Relaxed structures: Au(111) on ZrO2(110) (polar orthorhombic hafnia structure)

The metal film is strained to fit the substrate, and the learned potential PET-MAD placed it. DFT then relaxed the substrate's upper half and the film's two nearest planes, with the rest of the film rigid.

The substrate's slab alone (48 O and 24 Zr atoms), relaxed in r2SCAN+rVV10:
72
Lattice="0 5.0843 0 -14.6153 0 0 0 0 30.0536" pbc="T T F"
O -9.794 1.207 5.5
O -2.486 1.207 5.5
O -14.202 3.432 5.522
O -6.895 3.432 5.522
O -9.684 3.839 5.686
O -2.376 3.839 5.686
Zr -11.385 0.017 5.941
Zr -4.077 0.017 5.941
O -13.302 0.846 6.035
O -5.995 0.846 6.035
Zr -8.015 5.009 5.969
Zr -0.707 5.009 5.969
O -11.787 3.279 6.818
O -4.48 3.279 6.818
Zr -9.81 2.534 7.251
Zr -2.503 2.534 7.251
Zr -13.64 2.565 7.267
Zr -6.332 2.565 7.267
O -8.114 1.271 7.598
O -0.806 1.271 7.598
O -10.989 0.742 7.717
O -3.681 0.742 7.717
O -8.056 3.832 7.718
O -0.748 3.832 7.718
O -13.272 1.263 9.092
O -5.965 1.263 9.092
O -10.411 3.255 9.13
O -3.103 3.255 9.13
O -13.171 3.813 9.201
O -5.863 3.813 9.201
Zr -7.686 0.022 9.422
Zr -0.378 0.022 9.422
Zr -11.505 5.067 9.591
Zr -4.197 5.067 9.591
O -9.514 0.711 10.001
O -2.206 0.711 10.001
O -7.998 3.253 10.467
O -0.691 3.253 10.467
Zr -13.325 2.525 10.867
Zr -6.017 2.525 10.867
Zr -9.836 2.566 11.035
Zr -2.528 2.566 11.035
O -14.42 0.713 11.326
O -7.113 0.713 11.326
O -11.659 1.271 11.256
O -4.352 1.271 11.256
O -11.557 3.806 11.364
O -4.25 3.806 11.364
O -9.466 1.292 12.739
O -2.158 1.292 12.739
O -13.837 3.287 12.742
O -6.529 3.287 12.742
O -9.408 3.815 12.859
O -2.101 3.815 12.859
Zr -11.189 0.025 13.191
Zr -3.882 0.025 13.191
Zr -7.71 5.077 13.206
Zr -0.403 5.077 13.206
O -13.042 0.739 13.638
O -5.734 0.739 13.638
O -11.525 3.392 14.424
O -4.218 3.392 14.424
Zr -9.507 2.47 14.488
Zr -2.199 2.47 14.488
Zr -13.443 2.56 14.518
Zr -6.135 2.56 14.518
O -7.838 1.299 14.771
O -0.53 1.299 14.771
O -10.629 0.894 14.935
O -3.321 0.894 14.935
O -7.727 3.751 14.958
O -0.42 3.751 14.958

The strained film alone (40 Au atoms), relaxed in r2SCAN+rVV10:
40
Lattice="0 5.0843 0 -14.6153 0 0 0 0 30.0536" pbc="T T F"
Au -14.336 1.697 17.141
Au -11.413 1.697 17.141
Au -8.49 1.697 17.141
Au -5.567 1.697 17.141
Au -2.644 1.697 17.141
Au -12.874 4.239 17.141
Au -9.951 4.24 17.141
Au -7.028 4.239 17.141
Au -4.105 4.239 17.141
Au -1.182 4.24 17.141
Au -12.874 0.841 19.499
Au -9.95 0.841 19.499
Au -7.028 0.841 19.499
Au -4.104 0.841 19.499
Au -1.181 0.841 19.499
Au -14.335 3.383 19.499
Au -11.412 3.383 19.499
Au -8.489 3.383 19.499
Au -5.566 3.383 19.499
Au -2.643 3.383 19.499
Au -12.874 2.528 21.827
Au -9.951 2.528 21.827
Au -7.028 2.528 21.827
Au -4.105 2.528 21.827
Au -1.181 2.528 21.827
Au -14.335 5.07 21.827
Au -11.412 5.07 21.827
Au -8.489 5.07 21.827
Au -5.566 5.07 21.827
Au -2.643 5.07 21.827
Au -14.335 1.681 24.195
Au -11.412 1.681 24.195
Au -8.489 1.681 24.195
Au -5.566 1.681 24.195
Au -2.643 1.681 24.195
Au -12.874 4.223 24.195
Au -9.951 4.223 24.195
Au -7.028 4.223 24.195
Au -4.105 4.223 24.195
Au -1.181 4.223 24.195
